Relaxed crystal structures

Ba2Gd2O5 (P4mm), relaxed in r2SCAN+rVV10:
{"group": "P4mm", "cell": {"a": 4.44, "c": 8.483}, "sites": [["Ba", "1a", 0, 0, 0], ["Ba", "1a", 0, 0, 0.4609], ["Gd", "1b", 0.5, 0.5, 0.2047], ["Gd", "1b", 0.5, 0.5, 0.6991], ["O", "1b", 0.5, 0.5, 0.9519], ["O", "2c", 0.5, 0, 0.2196], ["O", "2c", 0.5, 0, 0.6333]]}

Ca2Y2O5 (R-3m), relaxed in r2SCAN+rVV10:
{"group": "R-3m", "cell": {"a": 3.547, "c": 34.026}, "sites": [["Ca", "6c", 0, 0, 0.294], ["Y", "6c", 0, 0, 0.1221], ["O", "3a", 0, 0, 0], ["O", "6c", 0, 0, 0.4114], ["O", "6c", 0, 0, 0.192]]}

Ca2Y2O5 (P63mc), relaxed in r2SCAN+rVV10:
{"group": "P6_3mc", "cell": {"a": 3.501, "c": 23.499}, "sites": [["Ca", "2a", 0, 0, 0.1916], ["Ca", "2b", "1/3", "2/3", 0.8065], ["Y", "2b", "1/3", "2/3", 0.0711], ["Y", "2b", "1/3", "2/3", 0.4282], ["O", "2a", 0, 0, 0.0438], ["O", "2b", "1/3", "2/3", 0.6374], ["O", "2b", "1/3", "2/3", 0.2514], ["O", "2a", 0, 0, 0.3655], ["O", "2b", "1/3", "2/3", 0.9601]]}

Sr2La2O5 (R-3m), relaxed in r2SCAN+rVV10:
{"group": "R-3m", "cell": {"a": 3.782, "c": 73.27}, "sites": [["Sr", "6c", 0, 0, 0.353], ["Sr", "6c", 0, 0, 0.1863], ["La", "6c", 0, 0, 0.0607], ["La", "6c", 0, 0, 0.5606], ["O", "3a", 0, 0, 0], ["O", "3b", 0, 0, 0.5], ["O", "6c", 0, 0, 0.7056], ["O", "6c", 0, 0, 0.4032], ["O", "6c", 0, 0, 0.8723], ["O", "6c", 0, 0, 0.2372]]}

Ca2Lu2O5 (R-3m), relaxed in r2SCAN+rVV10:
{"group": "R-3m", "cell": {"a": 3.429, "c": 70.513}, "sites": [["Ca", "6c", 0, 0, 0.3527], ["Ca", "6c", 0, 0, 0.1861], ["Lu", "6c", 0, 0, 0.0596], ["Lu", "6c", 0, 0, 0.5595], ["O", "3a", 0, 0, 0], ["O", "3b", 0, 0, 0.5], ["O", "6c", 0, 0, 0.7051], ["O", "6c", 0, 0, 0.4028], ["O", "6c", 0, 0, 0.8718], ["O", "6c", 0, 0, 0.2358]]}

Ca2Lu2O5 (R-3m), relaxed in HSE06:
{"group": "R-3m", "cell": {"a": 3.431, "c": 72.939}, "sites": [["Ca", "6c", 0, 0, 0.3522], ["Ca", "6c", 0, 0, 0.1855], ["Lu", "6c", 0, 0, 0.0581], ["Lu", "6c", 0, 0, 0.5581], ["O", "3a", 0, 0, 0], ["O", "3b", 0, 0, 0.5], ["O", "6c", 0, 0, 0.7041], ["O", "6c", 0, 0, 0.4013], ["O", "6c", 0, 0, 0.8708], ["O", "6c", 0, 0, 0.2343]]}

Mg2Sc2O5 (R-3m), relaxed in r2SCAN+rVV10:
{"group": "R-3m", "cell": {"a": 3.125, "c": 69.874}, "sites": [["Mg", "6c", 0, 0, 0.3504], ["Mg", "6c", 0, 0, 0.1837], ["Sc", "6c", 0, 0, 0.0545], ["Sc", "6c", 0, 0, 0.5545], ["O", "3a", 0, 0, 0], ["O", "3b", 0, 0, 0.5], ["O", "6c", 0, 0, 0.7005], ["O", "6c", 0, 0, 0.399], ["O", "6c", 0, 0, 0.8671], ["O", "6c", 0, 0, 0.2322]]}

Ca2Sc2O5 (R-3m), relaxed in r2SCAN+rVV10:
{"group": "R-3m", "cell": {"a": 3.289, "c": 71.553}, "sites": [["Ca", "6c", 0, 0, 0.3529], ["Ca", "6c", 0, 0, 0.1863], ["Sc", "6c", 0, 0, 0.0587], ["Sc", "6c", 0, 0, 0.5587], ["O", "3a", 0, 0, 0], ["O", "3b", 0, 0, 0.5], ["O", "6c", 0, 0, 0.7055], ["O", "6c", 0, 0, 0.4014], ["O", "6c", 0, 0, 0.8722], ["O", "6c", 0, 0, 0.2345]]}

Sr2Sc2O5 (R-3m), relaxed in r2SCAN+rVV10:
{"group": "R-3m", "cell": {"a": 3.399, "c": 72.352}, "sites": [["Sr", "6c", 0, 0, 0.3548], ["Sr", "6c", 0, 0, 0.1881], ["Sc", "6c", 0, 0, 0.0619], ["Sc", "6c", 0, 0, 0.5618], ["O", "3a", 0, 0, 0], ["O", "3b", 0, 0, 0.5], ["O", "6c", 0, 0, 0.7092], ["O", "6c", 0, 0, 0.4034], ["O", "6c", 0, 0, 0.8758], ["O", "6c", 0, 0, 0.2364]]}

Ca2Sc2O5 (P-3m1), relaxed in r2SCAN+rVV10:
{"group": "P-3m1", "cell": {"a": 3.316, "c": 34.796}, "sites": [["Ca", "2d", "1/3", "2/3", 0.0401], ["Ca", "2c", 0, 0, 0.2984], ["Ca", "2d", "1/3", "2/3", 0.3786], ["Sc", "2c", 0, 0, 0.1201], ["Sc", "2d", "1/3", "2/3", 0.7816], ["Sc", "2d", "1/3", "2/3", 0.5413], ["O", "1a", 0, 0, 0], ["O", "2d", "1/3", "2/3", 0.9206], ["O", "2d", "1/3", "2/3", 0.1383], ["O", "2c", 0, 0, 0.1997], ["O", "2d", "1/3", "2/3", 0.2591], ["O", "2d", "1/3", "2/3", 0.6615], ["O", "2c", 0, 0, 0.418], ["O", "2d", "1/3", "2/3", 0.4759]]}

Ba2La2O5 (P-3m1), relaxed in r2SCAN+rVV10:
{"group": "P-3m1", "cell": {"a": 3.823, "c": 13.784}, "sites": [["Ba", "2d", "1/3", "2/3", 0.1177], ["La", "2c", 0, 0, 0.3482], ["O", "1a", 0, 0, 0], ["O", "2d", "1/3", "2/3", 0.7666], ["O", "2d", "1/3", "2/3", 0.3976]]}

Ca2Sc2O5 (P-3m1), relaxed in r2SCAN+rVV10:
{"group": "P-3m1", "cell": {"a": 3.288, "c": 23.887}, "sites": [["Ca", "2c", 0, 0, 0.3239], ["Ca", "2d", "1/3", "2/3", 0.4413], ["Sc", "2d", "1/3", "2/3", 0.0588], ["Sc", "2d", "1/3", "2/3", 0.7932], ["O", "1a", 0, 0, 0], ["O", "2d", "1/3", "2/3", 0.913], ["O", "2c", 0, 0, 0.1793], ["O", "2d", "1/3", "2/3", 0.2662], ["O", "2d", "1/3", "2/3", 0.6174], ["O", "1b", 0, 0, 0.5]]}

Ca2Sc2O5 (Cmcm), relaxed in r2SCAN+rVV10:
{"group": "Cmcm", "cell": {"a": 3.114, "b": 10.711, "c": 13.245}, "sites": [["Ca", "4a", 0, 0, 0], ["Ca", "4c", 0, 0.5138, 0.25], ["Sc", "8f", 0, 0.2635, 0.1147], ["O", "4c", 0, 0.172, 0.25], ["O", "8f", 0, 0.3492, 0.5499], ["O", "8f", 0, 0.1092, 0.6447]]}

Ca2Sc2O5 (R-3m), relaxed in r2SCAN+rVV10:
{"group": "R-3m", "cell": {"a": 3.369, "c": 33.224}, "sites": [["Ca", "6c", 0, 0, 0.2917], ["Sc", "6c", 0, 0, 0.1247], ["O", "3a", 0, 0, 0], ["O", "6c", 0, 0, 0.4157], ["O", "6c", 0, 0, 0.1916]]}

Ca2Sc2O5 (Pnma), relaxed in r2SCAN+rVV10:
{"group": "Pnma", "cell": {"a": 5.716, "b": 14.836, "c": 5.713}, "sites": [["Ca", "8d", 0.4476, 0.1095, 0.0177], ["Sc", "4a", 0, 0, 0], ["Sc", "4c", 0.9329, 0.25, 0.9477], ["O", "8d", 0.2936, 0.9745, 0.2064], ["O", "8d", 0.0433, 0.14, 0.0983], ["O", "4c", 0.583, 0.25, 0.8718]]}
